Relaxed structures from a DFT study of these cases:
- a Se vacancy with added H near the interface of amorphous HfO2 on monolayer WSe2
- a Se vacancy near the interface of amorphous HfO2 on monolayer WSe2

They can include metastable forms and reference structures, such as a clean host or a free molecule. Learned potentials proposed many of the starting structures, and made any amorphous part.

A periodic cell (H9Hf50O104Se32W16, charge -1), relaxed in r2SCAN+rVV10:
211
Lattice="13.1978 0 0 0 11.4296 0 0 0 20.1295" pbc="T T T"
Se 6.984 3.545 1.531
Se 8.654 6.42 1.494
Se 10.334 9.29 1.539
Se 2.03 0.683 1.636
Se 5.332 0.702 1.626
Se 8.651 0.683 1.57
Se 11.958 0.697 1.596
Se 0.396 3.54 1.591
Se 3.655 3.523 1.613
Se 10.327 3.528 1.552
Se 2.029 6.418 1.603
Se 5.292 6.436 1.58
Se 11.97 6.4 1.566
Se 0.401 9.275 1.588
Se 3.672 9.313 1.642
Se 7.001 9.307 1.556
W 8.657 8.33 3.137
W 5.345 2.634 3.243
W 8.651 2.609 3.204
W 3.658 5.447 3.247
W 7.008 5.47 3.17
W 10.295 5.455 3.19
W 11.942 8.309 3.231
W 10.3 11.165 3.24
W 2.02 2.588 3.29
W 11.941 2.599 3.259
W 0.379 5.448 3.254
W 2.031 8.322 3.267
W 5.363 8.38 3.263
W 0.384 11.164 3.289
W 3.683 11.189 3.317
W 7.002 11.155 3.28
Se 5.355 6.416 4.835
Se 8.635 6.446 4.825
Se 8.662 0.721 4.906
Se 11.919 0.695 4.933
Se 0.365 3.564 4.942
Se 3.677 3.554 4.924
Se 7.033 3.594 4.852
Se 10.271 3.578 4.885
Se 2.014 6.409 4.913
Se 11.91 6.405 4.899
Se 0.368 9.247 4.938
Se 10.256 9.247 4.885
Se 2.021 0.691 4.974
Se 5.378 0.742 4.954
Se 3.695 9.267 4.957
Se 6.917 9.33 5.045
H 5.765 10.034 6.195
H 5.849 6.641 7.04
H 2.887 5.76 7.084
O 5.453 3.421 7.266
H 8.483 7.067 7.289
H 0.37 0.359 7.531
O 3.546 6.088 7.711
O 0.129 10.866 7.725
O 0.954 2.082 7.769
O 10.988 2.497 7.827
O 6.15 6.295 7.897
O 8.402 7.726 7.994
Hf 5.971 1.695 8.063
O 2.814 9.372 8.195
O 4.026 0.953 8.263
O 7.981 1.336 8.453
O 13.104 5.037 8.502
O 1.044 7.663 8.549
Hf 12.7 3.159 8.62
Hf 5.008 4.69 8.722
O 11.943 8.639 8.915
O 10.685 6.389 9.033
O 6.025 11.163 9.011
Hf 2.407 1.884 9.078
O 3.182 3.786 9.14
Hf 2.994 7.509 9.118
Hf 0.663 9.65 9.109
Hf 10.015 8.258 9.304
O 5.011 8.517 9.346
Hf 4.079 10.472 9.271
Hf 9.934 2.008 9.351
Hf 6.837 7.471 9.475
O 8.776 3.732 9.603
Hf 12.739 6.69 9.564
O 5.827 2.882 9.691
O 9.885 11.201 9.718
O 2.106 11.391 9.795
O 8.114 9.19 9.858
Hf 7.818 11.222 9.891
O 0.851 2.914 10.235
O 6.497 5.464 10.19
O 4.08 6.029 10.217
O 11.769 1.328 10.269
O 11.304 3.633 10.331
Hf 9.923 5.175 10.595
O 1.64 6.238 10.608
O 2.253 9.032 10.627
O 8.793 7.019 10.721
O 13.065 10.567 10.931
Hf 7.298 3.313 11.016
Hf 2.368 4.359 10.995
O 8.387 1.442 11.096
O 3.186 2.096 11.117
O 13.122 8.014 11.202
O 10.492 8.967 11.22
Hf 11.173 11.096 11.342
O 11.57 6.059 11.403
O 4.269 10.749 11.354
O 6.392 7.83 11.585
O 7.063 10.484 11.698
Hf 12.644 2.638 11.807
Hf 1.713 10.982 11.831
Hf 5.232 6.055 11.896
O 8.852 4.338 12.117
Hf 1.723 7.731 12.138
Hf 8.445 8.732 12.07
O 6.286 1.893 12.293
Hf 4.385 1.272 12.424
O 0.88 4.229 12.382
O 3.756 4.673 12.392
O 6.327 4.426 12.524
O 3.822 7.793 12.456
Hf 5.275 9.357 12.603
O 0.765 1.233 12.655
O 11.259 1.232 12.735
Hf 11.695 7.646 12.662
O 9.369 10.655 12.879
Hf 7.636 0.509 13.131
O 1.365 9.486 13.169
O 11.78 3.702 13.338
O 2.949 0.152 13.366
O 9.737 8.037 13.507
O 0.439 7.081 13.607
O 5.6 11.283 13.624
O 7.147 8.921 13.712
O 11.908 9.515 13.678
O 8.554 2.241 13.794
Hf 7.845 4.216 13.932
O 3.69 2.465 13.987
Hf 0.032 5.037 14.13
O 7.975 6.217 14.103
O 5.228 6.297 14.07
Hf 10.53 2.393 14.247
O 11.438 6.185 14.157
Hf 4.277 4.347 14.432
Hf 1.871 1.521 14.466
O 2.674 5.584 14.601
O 4.794 8.988 14.629
O 0.682 3.116 14.832
Hf 10.226 10.025 14.786
O 6.236 3.869 15.079
O 9.602 4.249 15.136
Hf 6.636 7.527 15.101
Hf 0.332 9.387 15.072
O 7.701 11.344 15.115
Hf 9.748 6.484 15.162
O 10.237 0.641 15.281
Hf 3.495 7.277 15.27
O 1.208 11.235 15.446
Hf 5.623 10.723 15.567
O 2.067 8.593 15.78
O 10.158 8.34 15.944
O 11.923 10.293 16.043
O 11.501 2.593 16.096
O 13.152 5.178 16.151
O 5.189 7.096 16.423
O 2.279 2.079 16.478
O 4.218 3.974 16.53
O 7.949 6.829 16.453
O 6.061 1.13 16.639
O 6.674 9.341 16.603
O 12.905 8.001 16.808
O 4 11.073 16.802
Hf 8.295 0.773 16.943
O 8.123 2.856 16.867
Hf 0.24 3.212 16.897
Hf 11.396 0.575 17.132
Hf 6.193 3.397 17.08
O 10.217 5.826 17.084
O 2.947 6.578 17.09
O 9.601 10.604 17.146
Hf 10.09 3.721 17.258
Hf 1.942 0.144 17.409
O 0.079 1.185 17.6
Hf 1.678 8.003 17.838
Hf 10.785 8.912 17.803
Hf 12.371 6.118 17.896
O 9.96 1.679 17.985
Hf 3.206 3.118 18.091
O 6.442 5.138 18.054
O 11.899 4.09 18.162
Hf 8.16 6.432 18.346
Hf 4.731 6.482 18.252
O 1.381 9.949 18.308
Hf 5.074 0.505 18.424
O 1.413 3.776 18.365
O 7.303 0.058 18.544
O 8.862 8.377 18.597
Hf 7.071 9.435 18.575
O 5.224 2.58 18.66
O 11.713 10.557 18.709
O 3.108 1.129 18.786
O 9.003 4.568 18.914
O 0.794 6.612 18.88
O 11.269 7.407 18.919
O 6.457 7.497 18.914
O 3.591 8.086 18.938
H 12.645 10.442 18.97
O 3.624 4.968 19.144
O 5.239 10.087 19.134
H 4.087 8.92 19.17
H 2.705 5.286 19.262
H 8.506 3.99 19.51

A periodic cell (H9Hf50O104Se32W16, net moment 1 μB), relaxed in r2SCAN+rVV10:
211
Lattice="13.1978 0 0 0 11.4296 0 0 0 20.1295" pbc="T T T"
Se 5.336 0.704 1.495
Se 8.645 0.662 1.548
Se 6.963 3.514 1.529
Se 10.314 3.509 1.538
Se 5.28 6.388 1.532
Se 8.639 6.41 1.507
Se 7 9.281 1.547
Se 10.304 9.255 1.547
Se 2.016 0.639 1.617
Se 11.944 0.672 1.564
Se 0.378 3.509 1.568
Se 3.647 3.479 1.597
Se 2.012 6.37 1.572
Se 11.949 6.365 1.559
Se 0.364 9.232 1.565
Se 3.627 9.307 1.617
W 5.331 2.527 3.233
W 8.647 2.58 3.188
W 11.927 2.565 3.241
W 0.37 5.414 3.239
W 3.659 5.42 3.217
W 10.28 5.424 3.19
W 6.982 5.454 3.16
W 1.983 8.266 3.237
W 5.326 8.308 3.182
W 8.65 8.305 3.195
W 11.922 8.272 3.227
W 10.303 11.147 3.227
W 6.944 11.2 3.216
W 1.998 2.551 3.261
W 0.343 11.117 3.261
W 3.767 11.231 3.258
Se 7.01 3.55 4.832
Se 5.332 6.398 4.814
Se 8.623 6.386 4.834
Se 2.027 0.64 4.923
Se 8.635 0.687 4.874
Se 11.916 0.673 4.927
Se 0.356 3.524 4.923
Se 3.662 3.516 4.887
Se 10.262 3.538 4.874
Se 2.011 6.367 4.893
Se 11.901 6.366 4.895
Se 0.354 9.212 4.917
Se 10.273 9.238 4.894
Se 3.681 9.255 4.856
Se 6.981 9.253 4.854
Se 5.409 0.72 5.012
H 2.918 5.702 7.008
H 5.849 6.586 7.02
H 2.901 9.427 7.044
O 5.414 3.389 7.27
H 8.467 7.04 7.282
H 0.343 0.295 7.545
O 3.51 5.998 7.715
O 0.941 2.052 7.786
O 10.986 2.518 7.824
O 0.086 10.81 7.752
O 6.134 6.259 7.89
Hf 5.956 1.665 8.046
O 8.377 7.706 7.98
O 2.839 9.398 8.014
O 4.022 0.901 8.292
O 7.963 1.315 8.452
O 13.135 5.032 8.5
O 1.041 7.684 8.518
Hf 12.701 3.154 8.623
Hf 5.014 4.646 8.733
O 11.907 8.633 8.893
O 10.669 6.38 9
O 6.008 11.116 9.018
Hf 2.393 1.843 9.087
Hf 2.971 7.415 9.126
O 3.218 3.709 9.238
Hf 0.568 9.631 9.191
Hf 9.915 2.005 9.328
Hf 9.985 8.247 9.29
O 4.964 8.486 9.275
Hf 4.1 10.444 9.351
Hf 12.721 6.688 9.524
Hf 6.82 7.455 9.456
O 8.785 3.737 9.599
O 5.846 2.866 9.692
O 9.875 11.202 9.713
O 2.07 11.322 9.744
O 8.094 9.183 9.84
Hf 7.82 11.216 9.896
O 6.482 5.466 10.184
O 4.053 6.004 10.211
O 11.73 1.362 10.272
O 0.857 2.912 10.25
O 11.333 3.68 10.336
O 2.373 8.994 10.44
Hf 9.93 5.182 10.589
O 1.635 6.277 10.584
O 8.79 7.019 10.709
Hf 7.312 3.305 11.019
Hf 2.329 4.417 10.99
O 13.061 10.647 10.959
O 8.402 1.444 11.094
O 13.152 8.104 11.114
O 3.08 1.814 11.154
O 10.486 8.988 11.197
O 11.592 6.125 11.355
O 4.29 10.716 11.378
Hf 11.146 11.132 11.361
O 6.367 7.831 11.554
O 7.08 10.487 11.704
Hf 12.616 2.701 11.813
Hf 1.713 11.208 11.816
Hf 5.228 6.04 11.896
O 8.871 4.345 12.112
Hf 1.734 7.864 12.1
Hf 8.449 8.727 12.059
O 6.3 1.895 12.294
O 0.863 4.275 12.372
O 3.759 4.628 12.368
Hf 4.408 1.262 12.483
O 6.346 4.434 12.511
O 3.807 7.805 12.453
Hf 11.71 7.698 12.629
Hf 5.288 9.342 12.628
O 0.749 1.317 12.712
O 11.253 1.281 12.738
O 9.386 10.677 12.874
Hf 7.657 0.52 13.137
O 1.382 9.603 13.081
O 2.959 0.177 13.417
O 11.805 3.748 13.369
O 0.479 7.145 13.543
O 9.758 8.038 13.471
O 11.911 9.56 13.643
O 5.615 11.283 13.635
O 7.151 8.905 13.696
O 8.556 2.259 13.798
Hf 7.854 4.236 13.931
O 3.717 2.485 14.006
O 5.223 6.302 14.039
Hf 0.08 5.098 14.147
O 7.991 6.236 14.086
O 11.485 6.242 14.138
Hf 10.537 2.437 14.26
Hf 4.275 4.368 14.45
Hf 1.897 1.568 14.512
O 2.655 5.595 14.581
O 4.796 8.992 14.637
Hf 10.225 10.073 14.796
O 0.73 3.182 14.857
Hf 0.346 9.463 15.023
O 6.241 3.901 15.073
O 9.62 4.279 15.122
Hf 9.777 6.507 15.141
Hf 6.648 7.525 15.104
O 7.731 11.326 15.11
O 10.23 0.689 15.294
Hf 3.482 7.29 15.252
O 1.227 11.269 15.458
Hf 5.632 10.73 15.587
O 2.035 8.598 15.739
O 10.162 8.37 15.917
O 11.946 10.348 15.999
O 11.523 2.623 16.098
O 13.162 5.227 16.167
O 7.971 6.826 16.438
O 5.188 7.066 16.391
O 2.309 2.099 16.497
O 4.227 3.999 16.535
O 6.087 1.137 16.632
O 6.681 9.327 16.59
O 12.866 8.053 16.84
O 4.016 11.083 16.816
Hf 8.325 0.791 16.928
O 8.144 2.876 16.851
Hf 0.255 3.252 16.914
Hf 11.419 0.601 17.138
Hf 6.212 3.417 17.073
O 10.247 5.848 17.067
O 2.94 6.605 17.071
O 9.64 10.616 17.126
Hf 10.107 3.745 17.259
Hf 1.965 0.168 17.434
O 0.101 1.217 17.604
Hf 1.67 8.029 17.821
Hf 10.83 8.914 17.779
Hf 12.372 6.137 17.923
O 9.978 1.7 17.985
O 6.456 5.152 18.047
Hf 3.229 3.139 18.112
O 11.911 4.109 18.176
Hf 4.736 6.499 18.236
Hf 8.173 6.449 18.337
O 1.394 9.969 18.315
Hf 5.107 0.523 18.442
O 1.433 3.801 18.378
O 7.337 0.059 18.524
O 5.248 2.603 18.65
O 8.879 8.385 18.571
Hf 7.095 9.441 18.562
O 11.743 10.562 18.688
O 3.136 1.149 18.799
O 9.02 4.59 18.91
O 0.807 6.646 18.882
O 11.265 7.423 18.939
O 6.465 7.507 18.896
O 3.603 8.111 18.899
H 12.675 10.446 18.95
O 3.638 4.995 19.144
O 5.269 10.096 19.131
H 4.097 8.939 19.151
H 2.72 5.31 19.27
H 8.524 4.01 19.505

A periodic cell (H9Hf50O104Se32W16, charge -1), relaxed in r2SCAN+rVV10:
211
Lattice="13.1978 0 0 0 11.4296 0 0 0 20.1295" pbc="T T T"
Se 5.337 0.713 1.372
Se 6.957 3.515 1.541
Se 10.323 3.504 1.535
Se 5.292 6.413 1.52
Se 8.65 6.408 1.482
Se 10.331 9.251 1.535
Se 2.048 0.629 1.635
Se 8.64 0.648 1.568
Se 11.962 0.677 1.554
Se 0.401 3.505 1.567
Se 3.684 3.481 1.612
Se 2.026 6.373 1.57
Se 11.966 6.357 1.559
Se 0.379 9.23 1.559
Se 3.636 9.336 1.63
Se 7.026 9.316 1.556
W 5.345 2.417 3.233
W 8.659 2.582 3.184
W 11.943 2.566 3.238
W 0.39 5.407 3.238
W 10.284 5.423 3.182
W 3.687 5.457 3.215
W 6.988 5.489 3.151
W 1.984 8.268 3.236
W 5.34 8.321 3.176
W 8.697 8.287 3.182
W 11.938 8.27 3.221
W 10.34 11.128 3.22
W 6.844 11.269 3.217
W 2.016 2.554 3.262
W 0.344 11.108 3.258
W 3.87 11.281 3.256
Se 7.004 3.555 4.808
Se 5.352 6.425 4.816
Se 8.634 6.386 4.838
Se 3.694 9.283 4.846
Se 7.011 9.282 4.826
Se 2.062 0.629 4.906
Se 8.639 0.671 4.851
Se 11.93 0.676 4.929
Se 0.375 3.52 4.923
Se 3.699 3.519 4.868
Se 10.269 3.537 4.868
Se 2.027 6.37 4.894
Se 11.914 6.36 4.886
Se 0.365 9.209 4.916
Se 10.294 9.232 4.89
Se 5.433 0.73 5.142
H 2.969 5.733 6.959
H 5.881 6.559 7.011
H 2.938 9.419 7.037
O 5.416 3.393 7.282
H 8.456 7.073 7.261
H 0.338 0.287 7.527
O 3.506 5.987 7.727
O 0.936 2.048 7.795
O 10.978 2.528 7.827
O 0.077 10.81 7.762
O 6.142 6.25 7.897
Hf 5.952 1.65 8.013
O 8.372 7.716 7.982
O 2.851 9.39 8.008
O 4.021 0.901 8.314
O 7.959 1.313 8.454
O 13.132 5.028 8.516
O 1.036 7.686 8.52
Hf 12.696 3.149 8.623
Hf 5.016 4.638 8.741
O 11.901 8.635 8.898
O 10.665 6.38 9.002
O 6.004 11.11 9.023
Hf 2.389 1.838 9.093
Hf 2.968 7.412 9.118
Hf 0.565 9.631 9.193
Hf 9.903 2.006 9.322
O 3.219 3.7 9.256
Hf 9.98 8.248 9.289
O 4.967 8.48 9.281
Hf 4.098 10.439 9.354
Hf 12.717 6.689 9.526
Hf 6.817 7.454 9.456
O 8.778 3.737 9.603
O 5.848 2.863 9.695
O 9.868 11.204 9.712
O 2.063 11.313 9.744
O 8.091 9.184 9.849
Hf 7.811 11.218 9.9
O 6.476 5.471 10.195
O 4.043 6.005 10.218
O 11.729 1.364 10.258
O 0.855 2.912 10.255
O 11.328 3.681 10.343
O 2.374 8.99 10.438
Hf 9.924 5.182 10.59
O 1.625 6.281 10.584
O 8.787 7.02 10.711
Hf 7.3 3.299 11.019
Hf 2.323 4.427 10.989
O 13.055 10.65 10.962
O 8.396 1.443 11.096
O 13.149 8.108 11.116
O 3.066 1.786 11.164
O 10.483 8.992 11.198
O 11.587 6.127 11.357
O 4.29 10.707 11.385
Hf 11.14 11.138 11.354
O 6.365 7.831 11.562
O 7.074 10.488 11.712
Hf 12.611 2.705 11.81
Hf 1.709 11.213 11.818
Hf 5.223 6.042 11.9
O 8.865 4.35 12.114
Hf 1.734 7.87 12.101
Hf 8.446 8.728 12.061
O 6.295 1.891 12.303
O 0.858 4.277 12.371
O 3.753 4.627 12.368
Hf 4.405 1.25 12.49
O 6.336 4.43 12.515
O 3.804 7.806 12.465
Hf 11.708 7.699 12.631
Hf 5.29 9.341 12.641
O 0.741 1.316 12.716
O 11.244 1.289 12.724
O 9.383 10.677 12.876
Hf 7.653 0.518 13.146
O 1.378 9.603 13.079
O 2.954 0.172 13.424
O 11.801 3.75 13.367
O 0.478 7.142 13.54
O 9.756 8.035 13.47
O 7.156 8.904 13.703
O 11.91 9.555 13.654
O 5.612 11.28 13.651
O 8.553 2.26 13.796
Hf 7.85 4.237 13.93
O 3.712 2.481 14.005
O 5.223 6.301 14.046
Hf 0.077 5.098 14.146
O 7.987 6.236 14.093
O 11.483 6.242 14.138
Hf 10.534 2.439 14.257
Hf 4.274 4.364 14.448
Hf 1.891 1.565 14.515
O 2.654 5.591 14.581
O 4.801 8.989 14.648
Hf 10.22 10.072 14.8
O 0.725 3.18 14.852
Hf 0.34 9.453 15.036
O 6.238 3.893 15.071
O 9.615 4.277 15.119
Hf 9.774 6.504 15.144
Hf 6.652 7.53 15.122
O 7.733 11.334 15.117
O 10.252 0.685 15.275
Hf 3.487 7.285 15.254
O 1.215 11.267 15.459
Hf 5.628 10.728 15.61
O 2.044 8.597 15.733
O 10.159 8.366 15.918
O 11.94 10.335 16.013
O 11.518 2.627 16.095
O 13.162 5.225 16.163
O 7.974 6.818 16.448
O 5.19 7.066 16.4
O 2.3 2.102 16.495
O 4.223 3.997 16.53
O 6.689 9.328 16.599
O 6.087 1.131 16.652
O 8.141 2.874 16.848
O 12.877 8.048 16.822
O 4.003 11.087 16.814
Hf 8.315 0.789 16.946
Hf 0.253 3.248 16.912
Hf 11.418 0.602 17.131
Hf 6.21 3.42 17.076
O 10.257 5.841 17.06
O 2.942 6.6 17.07
O 9.635 10.619 17.108
Hf 10.104 3.744 17.259
Hf 1.97 0.166 17.432
O 0.095 1.218 17.6
Hf 1.672 8.026 17.82
Hf 10.823 8.917 17.78
Hf 12.374 6.131 17.92
O 9.975 1.697 17.98
O 6.454 5.154 18.046
Hf 3.226 3.144 18.114
O 11.91 4.105 18.173
Hf 4.734 6.5 18.248
O 1.394 9.966 18.302
O 1.429 3.812 18.368
Hf 8.169 6.449 18.355
O 7.337 0.058 18.543
Hf 5.105 0.53 18.476
O 5.24 2.616 18.643
O 8.88 8.387 18.563
Hf 7.09 9.442 18.592
O 11.721 10.571 18.69
O 3.128 1.156 18.795
O 9.019 4.587 18.904
O 0.805 6.647 18.876
O 11.268 7.423 18.924
O 6.466 7.505 18.898
O 3.593 8.104 18.904
H 12.639 10.466 18.996
O 3.64 4.993 19.143
O 5.251 10.077 19.092
H 4.084 8.933 19.159
H 2.728 5.31 19.305
H 8.549 4.017 19.531

A periodic cell (H9Hf50O104Se32W16, charge -1), relaxed in r2SCAN+rVV10:
211
Lattice="13.1978 0 0 0 11.4296 0 0 0 20.1295" pbc="T T T"
Se 1.857 0.611 1.487
Se 11.847 0.593 1.546
Se 10.25 3.433 1.545
Se 8.576 6.335 1.532
Se 0.304 9.128 1.544
Se 3.58 9.062 1.508
Se 8.564 0.583 1.593
Se 0.326 3.426 1.57
Se 3.651 3.369 1.643
Se 6.909 3.413 1.586
Se 1.96 6.239 1.579
Se 5.234 6.283 1.575
Se 11.889 6.276 1.553
Se 6.937 9.241 1.615
Se 10.225 9.164 1.558
Se 5.237 0.585 1.737
W 3.41 10.941 3.107
W 8.615 2.503 3.231
W 11.87 2.479 3.231
W 0.305 5.322 3.239
W 10.233 5.347 3.2
W 6.944 5.36 3.192
W 1.96 8.16 3.216
W 5.249 8.23 3.208
W 8.581 8.223 3.228
W 11.863 8.183 3.215
W 0.287 11.056 3.211
W 10.243 11.066 3.229
W 1.954 2.445 3.254
W 3.591 5.304 3.25
W 6.976 11.115 3.348
W 5.321 2.512 3.365
H 4.335 0.042 4.358
Se 5.271 6.305 4.835
Se 1.944 0.53 4.886
Se 8.685 0.623 4.932
Se 11.88 0.58 4.906
Se 0.305 3.426 4.909
Se 3.585 3.412 4.941
Se 7.027 3.522 4.896
Se 10.246 3.469 4.892
Se 1.939 6.28 4.899
Se 8.585 6.306 4.86
Se 11.856 6.291 4.898
Se 0.31 9.137 4.876
Se 3.592 9.145 4.872
Se 6.914 9.153 4.91
Se 10.234 9.154 4.9
Se 5.719 0.843 5.401
H 5.832 6.688 7.046
H 2.862 5.792 7.125
O 5.44 3.493 7.27
H 8.511 7.067 7.315
H 0.405 0.389 7.518
O 3.545 6.141 7.715
O 0.158 10.896 7.705
O 0.982 2.122 7.776
O 11.019 2.529 7.834
O 6.153 6.346 7.895
Hf 6.019 1.736 8.006
O 8.429 7.748 7.997
O 2.849 9.429 8.203
O 4.064 1.013 8.319
O 8.022 1.39 8.478
O 13.13 5.081 8.496
Hf 12.728 3.203 8.623
O 1.071 7.712 8.557
Hf 5.025 4.728 8.736
O 11.965 8.679 8.918
O 6.07 11.173 8.93
O 10.711 6.427 9.04
Hf 2.432 1.93 9.092
Hf 3.023 7.562 9.124
Hf 0.685 9.695 9.109
O 3.19 3.839 9.158
Hf 10.037 8.293 9.312
O 5.036 8.565 9.343
Hf 4.112 10.53 9.28
Hf 9.957 2.044 9.357
Hf 6.854 7.512 9.476
O 8.808 3.773 9.609
Hf 12.766 6.731 9.569
O 5.863 2.961 9.688
O 9.9 11.231 9.725
O 2.118 0.004 9.802
O 8.137 9.225 9.857
Hf 7.834 11.258 9.882
O 0.865 2.955 10.245
O 6.522 5.531 10.193
O 4.094 6.086 10.231
O 11.779 1.361 10.288
O 11.334 3.672 10.336
Hf 9.946 5.211 10.605
O 1.649 6.275 10.62
O 2.271 9.075 10.637
O 8.819 7.057 10.732
O 13.077 10.604 10.931
Hf 7.318 3.336 11.008
Hf 2.382 4.4 11.008
O 8.406 1.469 11.109
O 3.195 2.138 11.133
O 13.136 8.054 11.21
O 10.512 9.001 11.226
O 11.598 6.092 11.41
O 4.309 10.795 11.351
Hf 11.184 11.128 11.353
O 6.407 7.873 11.587
O 7.08 10.52 11.692
Hf 12.656 2.676 11.815
Hf 1.719 11.024 11.831
Hf 5.257 6.09 11.895
O 8.887 4.367 12.126
Hf 1.736 7.772 12.142
Hf 8.463 8.766 12.07
O 6.302 1.925 12.296
Hf 4.401 1.308 12.427
O 0.896 4.263 12.396
O 3.787 4.698 12.392
O 6.359 4.459 12.513
O 3.834 7.834 12.471
Hf 5.292 9.392 12.605
O 0.776 1.269 12.665
Hf 11.711 7.678 12.667
O 11.274 1.262 12.751
O 9.386 10.686 12.884
Hf 7.653 0.54 13.128
O 1.372 9.529 13.172
O 2.967 0.182 13.363
O 11.802 3.732 13.357
O 9.751 8.066 13.509
O 0.455 7.126 13.621
O 5.619 11.315 13.63
O 7.161 8.954 13.713
O 11.917 9.552 13.676
O 8.569 2.267 13.806
Hf 7.864 4.243 13.924
O 3.706 2.492 13.997
Hf 0.057 5.071 14.142
O 7.993 6.244 14.1
O 5.245 6.322 14.062
O 11.458 6.215 14.165
Hf 10.546 2.421 14.257
Hf 4.292 4.374 14.432
Hf 1.889 1.547 14.471
O 2.683 5.609 14.587
O 4.812 9.015 14.634
O 0.709 3.148 14.848
Hf 10.235 10.056 14.791
O 6.251 3.888 15.072
O 9.619 4.277 15.145
Hf 6.652 7.55 15.093
Hf 0.345 9.416 15.063
O 7.726 11.353 15.117
Hf 9.765 6.509 15.163
O 10.239 0.673 15.302
Hf 3.508 7.3 15.258
O 1.231 11.258 15.45
Hf 5.648 10.742 15.568
O 2.075 8.609 15.774
O 10.168 8.367 15.944
O 11.939 10.325 16.038
O 11.521 2.615 16.106
O 13.169 5.204 16.166
O 7.96 6.849 16.449
O 5.203 7.101 16.406
O 2.304 2.094 16.486
O 4.236 4.001 16.538
O 6.085 1.15 16.637
O 6.687 9.351 16.608
O 12.903 8.027 16.818
O 4.029 11.085 16.813
Hf 8.322 0.79 16.94
O 8.146 2.873 16.871
Hf 0.258 3.235 16.907
Hf 11.416 0.595 17.144
Hf 6.21 3.402 17.068
O 10.226 5.852 17.097
O 2.952 6.577 17.071
O 9.626 10.62 17.162
Hf 10.108 3.742 17.263
Hf 1.961 0.161 17.414
O 0.1 1.204 17.607
Hf 1.694 8.018 17.822
Hf 10.811 8.925 17.8
Hf 12.385 6.139 17.911
O 9.981 1.7 17.997
O 6.463 5.145 18.044
Hf 3.228 3.13 18.098
O 11.915 4.113 18.173
Hf 4.743 6.476 18.226
Hf 8.17 6.441 18.337
O 1.399 9.962 18.309
Hf 5.099 0.517 18.428
O 1.433 3.785 18.379
O 7.323 0.062 18.536
O 8.875 8.382 18.602
Hf 7.088 9.438 18.57
O 5.247 2.59 18.658
O 11.742 10.563 18.71
O 3.134 1.14 18.792
O 3.636 8.123 18.843
O 9.019 4.585 18.923
O 0.816 6.635 18.88
O 11.291 7.433 18.938
O 6.461 7.502 18.912
H 12.678 10.442 18.956
H 4.136 8.949 19.099
O 3.643 4.973 19.156
O 5.268 10.106 19.168
H 2.724 5.287 19.277
H 8.518 3.997 19.505
